Relaxed structures: Ta3Rh on amorphous SiO2

The learned potential PET-MAD made the oxide and the electrode by melting and quenching. DFT then relaxed the atoms toward forces of 0.1 eV/Å.

A periodic stack of oxide and electrode (O68Rh18Si34Ta53), relaxed in r2SCAN:
173
Lattice="10.5 0 0 0 10.5 0 0 0 26.2171" pbc="T T T"
Si 4.685 1.687 -0.001
O 4.085 0.174 0.088
O 3.445 2.697 0.142
Si 1.513 7.708 0.093
O 5.648 8.599 0.072
O 1.074 6.146 0.206
O 7.553 3.677 0.382
O 8.193 9.377 0.444
Si 4.161 9.106 0.496
Si 2.12 3.099 0.955
O 7.456 6.875 0.966
Si 6.985 8.445 0.961
O 5.827 1.864 1.131
O 1.06 8.697 1.286
Si 7.203 2.602 1.586
O 1.53 1.82 1.731
O 8.377 1.487 1.84
O 2.534 4.228 2.043
O 4 8.984 2.106
Si 7.842 6.297 2.406
O 8.801 4.944 2.502
O 6.587 8.763 2.496
Si 0.872 9.191 2.834
O 9.844 9.805 2.822
Si 9.094 0.723 3.107
O 6.887 3.222 3.075
Si 5.158 9.154 3.212
Si 1.316 1.554 3.316
O 8.971 7.159 3.271
O 6.597 6.077 3.447
O 1.731 10.469 3.437
O 5.385 0.223 3.583
Si 2.931 4.048 3.607
O 10.245 1.705 3.703
O 4.448 3.554 3.747
O 1.37 7.876 3.65
Si 9.459 5.673 3.845
O 2.08 2.736 4.142
O 0.487 5.421 4.055
O 7.98 0.493 4.253
O 2.892 5.537 4.279
Si 5.898 3.373 4.353
Si 1.609 6.521 4.517
O 4.838 8.336 4.543
Si 6.458 0.572 4.736
Si 6.988 5.931 5.053
O 8.545 5.432 5.164
O 6.08 2.05 5.291
O 6.14 4.57 5.492
O 6.726 7.272 5.875
O 1.369 6.924 6.028
O 6.217 10.037 5.969
Si 5.451 8.38 6.117
Rh 8.844 0.118 7.631
Ta 0.573 1.559 7.693
Ta 5.35 0.488 7.773
Ta 1.319 7.468 7.862
Ta 5.665 4.143 7.992
Ta 2.511 10.357 8.195
Ta 4.212 8.378 8.319
Rh 9.296 6.866 8.644
Ta 3.289 2.715 8.817
Ta 0.499 4.037 8.914
Ta 6.273 6.717 8.941
Ta 3.196 5.699 9.032
Ta 7.11 9.669 9.283
Ta 10.397 9.547 9.369
Ta 8.731 1.796 9.522
Rh 6.059 2.238 9.672
Ta 7.985 4.757 9.834
Rh 4.252 0.104 10.185
Rh 2.328 8.323 10.203
Ta 1.206 1.576 10.308
Ta 0.472 6.269 10.493
Ta 5.007 4.628 10.659
Ta 8.383 7.84 10.867
Ta 5.324 8.347 11.058
Ta 2.276 4.081 11.164
Ta 9.994 3.532 11.557
Ta 6.786 0.596 11.73
Ta 9.607 0.301 11.781
Ta 4.12 1.975 11.925
Ta 2.121 10.126 12.032
Rh 6.412 6.265 12.094
Ta 7.06 3.46 12.186
Ta 3.174 6.827 12.18
Rh 8.914 5.704 12.422
Ta 0.201 8.122 12.517
Ta 1.166 2.245 13.21
Ta 4.664 9.947 13.227
Ta 4.105 4.288 13.414
Ta 1.14 5.542 13.422
Ta 7.884 8.947 13.371
Rh 8.591 1.669 13.79
Ta 5.469 7.516 14.104
Ta 5.809 2.249 14.307
Rh 0.323 10.175 14.266
Ta 2.388 8.532 14.425
Ta 9.483 4.047 14.649
Rh 9.116 6.91 14.726
Ta 6.711 5.078 14.785
Ta 3.096 1.031 14.938
Ta 6.743 0.008 15.271
Ta 3.395 6.116 15.347
Ta 1.76 3.738 15.475
Ta 10.287 1.566 15.901
Ta 9.287 9.13 16.07
Ta 0.59 6.374 16.177
Rh 6.975 7.934 16.2
Rh 4.405 3.693 16.295
Ta 4.465 9.038 16.318
Ta 7.464 2.896 16.464
Rh 4.899 1.076 16.853
Ta 1.652 9.893 16.892
Ta 8.382 5.753 16.958
Ta 5.532 5.853 17.049
Rh 8.146 0.603 17.382
Rh 2.65 7.532 17.401
Ta 2.449 2.124 17.643
Ta 10.312 3.719 17.554
Ta 2.539 4.939 17.954
Rh 10.401 8.46 18.055
Rh 0.235 0.933 18.284
Rh 0.332 5.906 18.684
O 2.711 2.2 20.113
O 3.829 4.765 20.092
O 2.555 9.839 20.072
O 7.16 0.598 20.255
O 4.322 7.534 20.328
O 9.222 9.282 20.507
O 5.155 2.526 20.709
Si 3.821 9.041 20.75
Si 2.209 0.777 20.79
O 4.875 10.296 20.753
Si 3.73 3.278 20.857
O 0.599 0.807 21
Si 5.816 1.094 21.045
Si 4.146 6.097 21.093
Si 7.871 9.965 21.184
Si 10.148 10.143 21.587
O 6.782 8.979 21.882
O 5.445 5.607 21.993
O 2.865 6.121 22.099
O 8.815 0.268 22.296
O 2.98 0.821 22.256
O 3.33 8.774 22.281
O 3.163 3.59 22.351
O 6.358 1.299 22.57
O 0.468 9.229 22.614
Si 2.846 4.949 23.237
Si 3.4 10.071 23.244
Si 6.191 8.861 23.418
Si 5.542 5.848 23.645
O 5.521 7.449 23.715
O 4.962 9.939 23.762
Si 6.743 1.841 24.041
O 7.729 3.124 23.983
O 1.446 4.967 24.036
O 4.142 5.212 24.209
O 7.584 8.95 24.237
Si 0.712 9.464 24.197
O 2.201 10.122 24.349
O 6.811 5.366 24.536
O 5.327 2.106 24.784
O 9.956 10.261 24.85
O 0.747 8.046 24.926
O 7.548 0.854 25.032
Si 7.917 4.288 25.109
O 9.441 4.906 25.127
Si 8.385 10.001 25.173
Si 0.557 4.949 25.42
O 3.096 8.057 26.082
O 0.959 3.589 26.177

A periodic stack of oxide and electrode (O68Rh18Si34Ta53), relaxed in r2SCAN:
173
Lattice="10.5 0 0 0 10.5 0 0 0 27.143" pbc="T T T"
O 1.462 6.483 0.043
O 3.794 0.696 0.095
O 2.765 4.21 0.648
O 5.448 9.248 0.873
Si 6.843 8.463 1.04
O 10.161 8.183 1.185
Si 4.402 10.383 1.333
Si 0.629 6.9 1.38
O 7.983 9.525 1.439
O 10.284 5.551 1.726
O 1.785 2.004 1.92
O 10.193 0.262 1.987
O 3.15 9.554 1.958
Si 2.57 3.441 2.082
Si 9.442 9.332 2.098
O 6.693 7.302 2.195
O 5.145 0.981 2.26
O 1.63 7.403 2.569
Si 0.403 1.544 2.672
O 10.001 2.922 2.692
O 3.965 3.204 2.842
Si 0.021 4.464 2.92
O 4.162 7.255 2.916
Si 2.912 8.296 2.95
O 1.641 4.35 3.054
Si 5.651 7.64 3.385
Si 4.796 1.968 3.493
O 9.254 8.812 3.629
O 5.783 9.277 3.687
O 0.745 1 4.169
O 9.867 5.148 4.184
O 6.072 2.604 4.254
O 2.812 8.992 4.414
O 3.876 1.073 4.5
O 5.938 7.313 4.974
O 7.425 4.816 5.15
Si 9.035 8.682 5.24
Si 6.06 8.952 5.292
Si 3.453 10.218 5.272
Si 8.917 5.451 5.446
Si 6.894 3.283 5.495
Si 0.636 0.501 5.7
O 9.02 7.092 5.654
O 7.577 9.295 5.723
O 8.262 2.421 5.771
O 10.181 9.684 5.875
O 4.796 9.654 6.062
O 2.186 0.155 6.237
O 0.166 1.842 6.541
O 9.551 4.54 6.64
O 6.033 3.227 6.86
Si 9.183 2.937 7.054
Ta 1.134 2.441 8.307
Ta 6.237 2.918 8.783
Ta 3.223 0.82 8.871
Ta 2.248 5.368 9.111
Rh 5.389 9.809 9.444
Ta 7.615 0.705 9.647
Ta 9.014 3.14 9.58
Rh 3.623 3.09 9.784
Ta 0.333 0.457 9.982
Ta 5.261 5.086 10.25
Ta 6.895 7.831 10.153
Rh 9.442 8.653 10.244
Rh 4.284 7.334 10.366
Rh 0.947 3.499 10.522
Ta 1.414 7.838 10.509
Rh 7.697 5.317 10.617
Ta 10.156 5.743 10.745
Rh 2.839 9.929 10.821
Ta 5.117 1.142 11.132
Ta 2.674 5.292 11.593
Ta 7.205 2.871 11.802
Ta 2.361 1.827 11.931
Ta 9.951 1.865 12.13
Ta 5.549 9.055 12.244
Ta 7.942 10.486 12.219
Rh 4.573 3.603 12.42
Ta 0.483 9.632 12.529
Ta 8.483 7.778 12.588
Ta 3.063 7.916 12.767
Ta 5.821 6.326 12.938
Ta 0.661 6.623 13.191
Rh 3.496 0.058 13.419
Ta 8.568 5.103 13.377
Ta 0.928 3.758 13.639
Rh 5.911 1.298 13.696
Ta 3.188 5.296 14.209
Ta 8.716 2.491 14.361
Ta 6.075 3.768 14.539
Ta 1.367 1.197 14.708
Ta 6.91 9.289 14.682
Rh 9.431 10.418 14.666
Rh 3.565 2.576 14.78
Rh 1.627 9.106 14.863
Ta 4.334 8.053 15.08
Ta 9.745 7.826 15.202
Ta 7.271 6.601 15.48
Ta 10.3 5.078 15.709
Ta 4.513 0.438 15.891
Ta 1.907 7.004 16.285
Ta 7.396 1.111 16.435
Ta 4.81 5.4 16.372
Ta 2.325 3.978 16.627
Ta 10.272 2.321 16.733
Ta 7.708 3.996 16.737
Ta 0.405 9.932 17.102
Ta 5.658 8.819 17.17
Ta 8.356 9.066 17.431
Ta 5.178 2.648 17.466
Ta 2.359 1.545 17.761
Ta 9.272 6.424 17.775
Ta 3.006 9.35 17.758
Rh 6.73 6.738 18.063
Rh 1.264 5.634 18.417
Rh 9.577 3.933 18.51
Ta 3.756 6.718 18.492
Ta 9.132 0.885 18.742
Ta 0.934 7.957 19.014
Rh 7.093 2.442 19.102
Rh 3.774 4.14 19.067
Ta 6.464 10.493 19.107
Ta 6.146 4.857 19.322
O 2.25 1.938 19.76
O 0.054 3.421 20.401
Si 5.138 2.694 20.635
Si 1.123 2.194 20.821
O 6.319 9.717 20.89
O 0.308 0.755 21.02
O 4.63 1.194 21.169
O 0.379 8.347 21.215
O 6.691 5.349 21.335
Si 0.22 4.191 21.862
Si 0.364 9.913 21.931
Si 5.437 0.021 21.953
O 8.813 6.732 22.004
O 0.739 5.738 22.066
O 5.284 3.349 22.238
O 1.348 3.045 22.258
Si 10.375 7.106 22.262
O 9.188 4.214 22.421
Si 8.042 5.357 22.352
O 4.335 9.53 22.617
Si 5.69 4.82 22.659
O 9.458 9.88 22.737
O 1.7 9.887 22.825
O 6.404 0.619 23.127
O 4.464 5.707 23.177
O 7.027 5.082 23.615
Si 3.05 9.328 23.55
O 10.387 7.76 23.764
O 2.935 7.744 23.904
Si 9.29 8.961 24.082
O 10.385 2.031 24.321
O 7.856 8.238 24.269
Si 3.994 6.629 24.436
Si 6.383 0.806 24.724
O 3.232 10.152 24.914
O 5.333 7.388 24.954
O 5.038 1.629 25.146
O 7.812 1.458 25.213
Si 6.615 8.29 25.331
O 9.597 10.024 25.277
Si 9.408 1.161 25.36
O 6.218 9.852 25.426
O 2.369 2.026 25.504
O 3.292 5.665 25.547
Si 0.851 2.571 25.58
Si 3.617 1.015 25.687
O 1.036 4.176 25.817
O 10.28 1.807 26.627
Si 2.147 5.131 26.584
O 7.168 7.773 26.761

A periodic stack of oxide and electrode (O68Rh18Si34Ta53), relaxed in r2SCAN:
173
Lattice="10.5 0 0 0 10.5 0 0 0 27.3638" pbc="T T T"
O 0.669 1.575 0.119
Si 1.53 9.06 0.182
O 1.42 5.009 0.374
Si 0.32 6.205 0.43
O 1.093 7.594 0.622
Si 3.98 2.373 1.012
O 3.837 4.002 0.992
O 6.202 7.967 1.108
O 1.546 10.017 1.481
Si 1.261 1.113 1.578
O 5.327 1.791 1.685
O 9.817 6.128 1.682
O 2.684 1.833 1.827
O 7.062 10.234 2.178
Si 6.788 8.636 2.46
Si 6.291 1.058 2.767
O 0.197 1.41 2.757
O 8.193 7.89 2.889
Si 9.331 6.742 3.094
O 7.278 2.199 3.379
O 5.599 8.473 3.565
O 8.758 5.448 3.872
O 5.485 0.471 4.024
O 0.108 7.193 4.03
Si 0.007 1.762 4.336
O 0.041 3.404 4.433
Si 4.939 9.562 4.6
O 3.324 9.861 4.646
O 9.048 1.333 4.992
Si 7.669 2.286 4.971
Si 9.451 4.487 4.96
O 1.222 1.028 5.107
O 2.196 5.904 5.236
Si 0.793 6.692 5.428
Si 2.717 0.569 5.584
O 3.697 1.848 5.631
O 8.214 3.695 5.579
O 4.339 4.267 5.702
O 6.298 2.146 5.807
O 10.237 5.479 6.044
O 5.444 9.181 6.091
Si 3.473 5.538 6.216
O 4.409 6.844 6.197
Si 4.833 2.805 6.337
O 0.837 7.815 6.551
O 2.657 0.014 7.088
Si 5.225 7.915 7.167
O 2.824 5.196 7.716
Rh 10.118 0.198 7.936
Ta 10.447 5.175 8.31
Rh 5.97 2.95 8.392
Ta 0.717 8.356 8.458
Ta 2.066 0.257 8.894
Ta 2.462 3.458 8.931
Rh 3.825 8.489 9.018
Rh 8.459 9.04 8.97
Ta 6.815 7.14 9.129
Ta 10.283 2.272 9.246
Ta 2.335 6.343 9.581
Ta 6.229 10.097 9.573
Ta 8.293 4.355 9.806
Ta 5.451 4.927 9.877
Rh 7.757 1.627 10.012
Ta 4.662 2.226 10.246
Ta 9.784 6.979 10.37
Ta 9.874 10.182 10.812
Ta 0.614 4.372 10.866
Rh 3.923 10.408 10.907
Ta 1.857 1.827 11.229
Ta 4.741 7.586 11.167
Ta 1.719 8.728 11.186
Rh 7.54 8.676 11.4
Ta 3.338 4.537 11.518
Ta 7.185 6.127 11.847
Ta 9.549 2.237 12.101
Ta 6.711 3.335 12.073
Ta 6.37 0.38 12.336
Rh 1.211 6.385 12.458
Rh 9.363 4.818 12.664
Ta 4.196 2.226 13.097
Ta 9.273 7.599 13.084
Ta 3.598 9.929 13.35
Rh 1.134 0.773 13.387
Rh 3.534 7.493 13.435
Ta 5.082 5.148 13.541
Ta 1.657 3.575 13.662
Ta 8.78 0.018 13.852
Ta 6.441 8.17 13.99
Ta 1.101 8.532 14.287
Ta 7.557 5.258 14.643
Ta 6.572 2.442 14.783
Rh 10.345 5.814 14.858
Rh 5.758 0.022 14.993
Ta 9.412 2.939 15.061
Ta 2.356 6.081 15.288
Ta 3.397 1.422 15.479
Rh 4.942 6.707 15.585
Ta 0.436 0.416 15.714
Ta 8.911 8.112 15.757
Ta 4.534 4.011 16.215
Ta 3.39 9.09 16.212
Ta 1.496 3.414 16.421
Ta 8.103 0.664 16.636
Ta 9.614 5.266 17.136
Ta 0.971 8.073 17.087
Ta 6.115 8.973 17.061
Ta 6.874 6.201 17.18
Ta 7.467 3.36 17.299
Rh 1.688 5.555 17.817
Ta 2.297 0.597 17.869
Ta 5.304 1.324 17.864
Ta 9.991 2.39 17.897
Ta 3.944 6.744 17.922
Rh 10.072 10.128 18.049
Rh 3.19 2.984 18.206
Ta 8.548 8.108 18.368
Rh 5.345 4.599 18.577
Ta 4.239 9.391 18.945
Ta 6.146 7.43 19.384
O 6.029 1.631 19.706
Si 9.598 0.438 20.136
O 10.044 2.161 20.234
O 8.138 0.455 20.928
O 0.444 7.286 20.937
Si 6.58 0.871 21.003
O 0.743 4.496 21.016
O 0.177 10.142 21.135
O 5.57 10.001 21.159
Si 10.488 3.111 21.486
Si 0.854 5.938 21.779
Si 0.197 8.677 21.805
O 9.183 8.469 22.32
O 6.408 1.656 22.438
O 9.229 3.576 22.439
O 2.343 6.248 22.382
O 0.94 2.216 22.462
O 4.023 8.296 22.491
Si 5.283 9.283 22.631
O 1.401 8.647 22.918
O 6.624 8.441 22.989
O 10.343 5.837 23.064
Si 2.675 7.649 23.146
Si 8.159 8.61 23.523
Si 9.666 4.511 23.714
O 4.964 10.453 23.706
Si 5.746 1.388 23.899
Si 0.953 2.266 24.086
O 8.325 10.043 24.236
O 4.83 2.637 24.346
O 0.315 3.696 24.526
O 2.423 2.024 24.641
O 8.527 7.5 24.601
O 8.473 4.923 24.723
O 2.919 7.391 24.721
O 0.099 1.115 24.807
O 6.688 1.207 25.207
Si 3.631 2.706 25.43
Si 8.574 6.279 25.625
Si 7.739 0.074 25.654
O 3.195 4.208 25.837
O 5.214 7.893 25.921
Si 3.646 7.649 26.144
Si 10.419 0.68 26.348
O 9.972 6.209 26.423
O 7.216 9.308 26.492
O 0.457 9.655 26.486
O 8.835 0.763 26.608
O 7.359 6.558 26.649
O 3.957 1.903 26.81
Si 6.504 7.924 26.892
O 2.99 8.947 26.857
O 3.55 6.394 27.153
Si 2.986 4.9 27.296

A periodic stack of oxide and electrode (O68Rh18Si34Ta53), relaxed in r2SCAN:
173
Lattice="10.5 0 0 0 10.5 0 0 0 26.2845" pbc="T T T"
Si 1.408 2.473 0.142
Si 7.296 4.175 0.4
O 6.019 5.151 0.446
O 3.318 8.863 0.365
O 10.445 2.879 0.747
Si 4.525 5.535 0.92
O 6.888 2.768 1.097
O 8.565 4.76 1.211
O 2.426 2.442 1.394
O 8.77 9.428 1.4
O 0.638 5.292 1.475
Si 9.994 4.155 1.63
O 4.501 6.928 1.748
Si 3.404 8.112 1.81
O 3.982 4.421 1.956
O 1.962 7.475 2.139
O 4.793 1.964 2.463
Si 3.51 2.974 2.477
Si 0.772 6.507 2.537
O 9.854 7.295 2.548
Si 6.34 2.416 2.561
Si 9.369 8.815 2.758
O 3.781 9.146 2.974
O 7.332 1.299 3.223
O 9.919 3.797 3.224
O 0.185 9.548 3.372
O 6.397 3.7 3.586
O 8.146 9.006 3.83
O 2.984 3.134 4.019
O 0.976 5.79 3.998
O 7.428 6.509 4.026
O 1.526 1.132 4.284
Si 0.038 4.574 4.511
Si 4.179 9.197 4.538
Si 0.441 0.011 4.644
Si 7.144 8.014 4.606
Si 8.028 1.212 4.684
O 5.615 8.423 4.703
O 9.527 0.771 4.817
O 4.49 0.255 4.873
Si 2.078 2.389 5.167
Si 6.599 3.532 5.187
O 8.054 2.74 5.337
O 0.77 3.439 5.433
O 9.351 5.205 5.446
Si 7.926 5.963 5.501
O 3.022 8.612 5.479
O 7.032 0.372 5.65
O 5.479 2.526 5.758
Si 5.506 0.906 5.929
O 6.73 4.944 5.941
O 7.786 7.526 6.115
O 0.847 9.863 6.074
O 2.605 1.91 6.619
Si 2.043 8.743 6.876
Ta 9.579 2.866 7.299
O 5.149 0.487 7.421
Ta 0.816 0.81 8.016
Rh 1.88 6.31 7.952
Rh 10.48 8.071 8.277
Ta 7.914 8.211 8.399
Ta 8.387 0.347 8.468
Ta 3.662 1.407 8.58
Rh 7.409 3.279 8.596
Ta 5.543 9.473 8.812
Ta 9.522 5.146 8.904
Ta 1.408 3.805 8.981
Ta 6.626 5.866 8.97
Ta 3.965 6.802 9.219
Ta 2.668 9.36 9.295
Ta 4.528 3.913 9.661
Ta 9.483 2.088 10.065
Ta 10.415 9.745 10.214
Ta 1.085 6.818 10.287
Rh 6.452 1.603 10.458
Ta 1.995 1.719 10.759
Ta 8.739 6.945 10.769
Ta 7.371 4.266 11.044
Ta 5.869 7.703 10.988
Ta 7.753 9.892 11.138
Ta 4.581 10.498 11.176
Rh 2.804 4.707 11.31
Ta 10.375 4.202 11.447
Rh 1.935 9.539 11.949
Ta 3.151 7.273 11.953
Ta 4.749 2.79 12.205
Ta 8.134 2.16 12.607
Rh 5.551 5.625 12.603
Ta 0.093 1.14 12.817
Ta 10.287 8.326 12.758
Rh 0.941 6.002 13.092
Rh 7.406 7.869 13.145
Ta 1.968 3.425 13.368
Ta 8.62 5.482 13.406
Ta 2.88 0.776 13.492
Ta 4.854 8.551 13.715
Ta 5.953 0.695 13.766
Rh 8.711 10.054 13.795
Rh 9.75 3.293 14.268
Ta 6.481 3.601 14.375
Ta 3.803 5.491 14.48
Ta 2.22 7.928 14.698
Rh 4.072 2.672 15.084
Ta 6.526 6.39 15.144
Ta 0.717 10.062 15.305
Ta 9.41 7.417 15.403
Ta 0.718 5.172 15.458
Ta 8.855 1.255 15.707
Ta 6.967 9.263 15.723
Ta 4.006 10.381 15.781
Ta 1.376 2.28 15.928
Ta 8.45 4.461 16.321
Ta 4.518 7.644 16.582
Ta 6.252 1.67 16.665
Ta 5.632 4.495 16.988
Rh 3.055 4.628 16.996
Ta 1.817 6.918 17.244
Rh 2.296 9.467 17.384
Rh 9.928 9.164 17.461
Ta 3.652 1.743 17.712
Rh 9.839 6.3 17.721
Ta 7.33 7.102 17.722
Rh 8.848 2.311 17.9
Rh 5.252 9.853 17.954
Ta 0.536 4.049 18.078
Ta 0.574 0.933 18.217
Ta 7.757 10.043 18.159
O 6.388 5.492 18.774
Si 3.435 3.856 19.136
O 1.869 3.974 19.957
O 0.944 1.514 20.173
Si 6.122 4.779 20.227
O 4.574 4.297 20.281
O 7.238 3.584 20.437
O 9.925 3.589 20.776
Si 0.959 2.956 20.887
O 8.708 1.303 21.236
Si 8.488 2.934 21.231
O 10.28 9.535 21.18
O 6.291 5.887 21.409
O 8.411 7.423 21.378
Si 9.597 0.258 22.096
Si 9.479 8.406 22.077
Si 7.278 6.734 22.343
O 1.425 3.074 22.438
O 8.218 3.227 22.789
O 8.7 9.625 22.911
O 10.37 7.501 23.085
O 0.068 0.907 23.245
O 6.593 7.941 23.175
O 8.002 5.786 23.426
O 2.254 5.259 23.541
Si 1.248 4.005 23.752
Si 8.585 4.353 23.865
O 10.197 4.43 23.982
O 3.186 7.609 24.235
O 4.85 9.658 24.389
Si 6.21 8.707 24.537
Si 0.228 7.852 24.632
O 0.994 9.284 24.578
Si 0.384 0.269 24.725
Si 2.551 6.233 24.788
O 1.766 3.45 25.189
O 7.815 3.898 25.197
Si 4.048 8.516 25.249
O 1.097 6.706 25.35
O 7.267 9.504 25.428
O 5.436 7.656 25.538
O 9.406 8.041 25.544
O 9.508 0.222 25.561
O 1.412 1.05 25.675
O 3.485 5.621 25.956
Si 8.724 9.417 26.07

A periodic stack of oxide and electrode (O68Rh18Si34Ta53), relaxed in r2SCAN:
173
Lattice="10.5 0 0 0 10.5 0 0 0 27.1827" pbc="T T T"
O 1.665 1.761 0.416
Si 0.911 6.057 0.36
Si 0.688 3.07 0.632
O 7.67 9.648 0.788
O 4.943 8.033 0.963
O 1.066 4.582 1.055
O 1.141 9.737 1.069
Si 5.739 5.029 1.356
O 0.523 7.182 1.475
O 6.983 6.131 1.55
O 4.296 5.674 1.727
O 10.143 2.628 1.815
Si 1.249 8.494 2.121
Si 4.215 7.262 2.183
O 2.762 7.962 2.429
Si 7.57 9.891 2.367
O 6.157 0.233 2.548
O 6.359 4.104 2.592
O 8.997 0.095 2.783
O 9.036 4.801 2.759
Si 7.509 5.276 2.858
Si 9.806 3.459 3.159
O 7.429 8.599 3.34
O 5.079 7.353 3.533
O 0.523 9.086 3.482
Si 10.209 10.452 3.87
Si 5.466 0.492 3.984
O 0.698 3.751 3.976
O 0.872 1.145 4.062
O 8.891 2.619 4.219
O 7.333 6.127 4.2
Si 6.539 7.548 4.227
O 4.102 1.349 4.279
O 6.645 1.298 4.764
O 5.094 9.655 4.793
Si 1.106 2.519 4.937
O 9.414 0.215 5.305
Si 9.088 1.79 5.609
O 2.554 2.773 5.601
O 6.425 7.857 5.81
Si 3.692 1.607 5.858
O 10.495 2.483 6.219
Si 5.408 9.052 6.341
Si 6.509 1.355 6.377
O 5.08 2.124 6.628
O 7.944 2.058 6.738
O 3.015 0.521 6.853
O 6.489 10.319 6.856
Rh 2.485 4.172 7.609
Ta 3.419 9.178 8.142
Ta 0.205 3.798 8.229
Rh 0.889 8.53 8.451
Rh 7.456 4.051 8.63
Rh 9.828 6.089 8.554
Rh 4.629 5.548 8.713
Rh 8.726 8.742 8.769
Ta 2.245 0.975 8.908
Rh 6.205 9.443 8.933
Rh 5.094 2.441 9.138
Ta 2.142 6.405 9.059
Ta 7.287 6.648 9.327
Ta 2.821 3.497 10.018
Ta 4.817 7.656 10.073
Ta 10.214 10.473 10.072
Rh 0.239 2.526 10.318
Ta 7.271 1.838 10.423
Ta 4.443 0.214 10.467
Ta 5.722 4.505 10.7
Ta 8.684 4.454 10.708
Rh 0.721 5.231 10.783
Ta 9.634 7.42 10.833
Ta 2.175 8.813 10.75
Ta 7.497 9.337 11.213
Ta 3.424 6.024 11.858
Ta 1.963 0.906 11.954
Ta 4.442 2.522 12.211
Ta 6.801 6.64 12.189
Rh 4.818 8.714 12.336
Rh 6.451 0.686 12.633
Ta 9.575 1.899 12.551
Ta 0.002 9.629 12.598
Ta 1.617 3.663 12.75
Ta 7.164 3.409 12.913
Ta 0.865 6.818 12.912
Ta 9.414 5.005 13.396
Rh 3.952 0.421 13.683
Ta 8.837 7.972 13.731
Ta 2.651 8.67 13.675
Ta 4.845 4.69 13.821
Ta 6.243 9.167 14.491
Rh 4.512 7.125 14.693
Ta 8.218 0.839 14.775
Ta 2.177 5.427 14.811
Ta 0.631 0.463 14.951
Ta 5.599 1.948 15.149
Ta 2.972 2.603 15.103
Ta 7.157 6.362 15.062
Ta 0.163 3.159 15.281
Rh 0.855 8.338 15.399
Ta 7.896 3.739 15.669
Ta 10.003 5.947 15.965
Ta 3.702 10.06 16.153
Ta 8.635 8.778 16.348
Ta 4.943 4.649 16.608
Ta 2.734 7.198 16.834
Ta 5.741 7.843 17.143
Ta 6.374 0.102 17.215
Ta 9.179 0.999 17.326
Rh 1.418 1.587 17.292
Ta 1.973 4.337 17.357
Ta 0.963 9.544 17.641
Ta 4.081 2.066 17.658
Ta 7.667 5.925 17.77
Ta 9.638 3.757 17.917
Ta 6.796 2.911 17.971
Rh 10.107 7.326 18.102
Rh 4.267 6.178 18.512
Ta 3.719 9.093 18.544
Ta 7.972 8.833 18.768
O 7.913 4.428 19.413
Si 0.628 4.072 20.063
O 1.449 5.525 20.302
O 1.538 2.769 20.571
Si 8.327 4.593 21.026
O 9.833 3.992 21.163
O 8.446 6.161 21.493
O 2.446 7.976 21.535
O 2.436 0.334 21.561
Si 1.857 6.394 21.621
O 9.424 8.589 21.671
Si 1.537 1.724 21.797
O 0.028 0.993 21.907
O 7.181 3.86 21.939
O 2.922 5.388 22.328
O 0.473 6.537 22.432
Si 9.456 7.08 22.388
Si 2.266 9.406 22.369
Si 9.947 10.015 22.392
O 2.171 2.734 23.003
O 4.685 3.53 23
O 0.789 9.406 23.089
O 8.563 10.344 23.14
Si 6.287 3.307 23.193
Si 3.155 4.059 23.254
O 6.656 1.722 23.431
O 3.248 9.57 23.644
O 9.024 6.943 23.954
Si 7.894 0.928 24.113
O 9.071 1.988 24.497
O 6.683 4.082 24.546
O 2.945 4.787 24.737
O 2.264 7.546 24.82
Si 2.663 9.128 25.095
O 7.539 0.151 25.495
Si 3.024 6.24 25.483
Si 9.07 6.78 25.573
O 1.556 10.159 25.722
O 4.566 6.683 25.757
O 6.389 8.437 25.991
Si 9.322 2.223 26.071
Si 7.142 4.299 26.067
O 7.955 5.7 26.053
O 8.915 8.31 26.114
O 3.866 9.199 26.158
O 0.011 3.274 26.35
O 10.429 6.207 26.264
Si 7.671 9.304 26.406
Si 4.948 8.064 26.535
O 7.982 2.993 26.612
O 9.908 0.822 26.755
O 2.404 6.241 26.974
Si 0.964 0.346 27.08
O 5.85 4.391 27.065
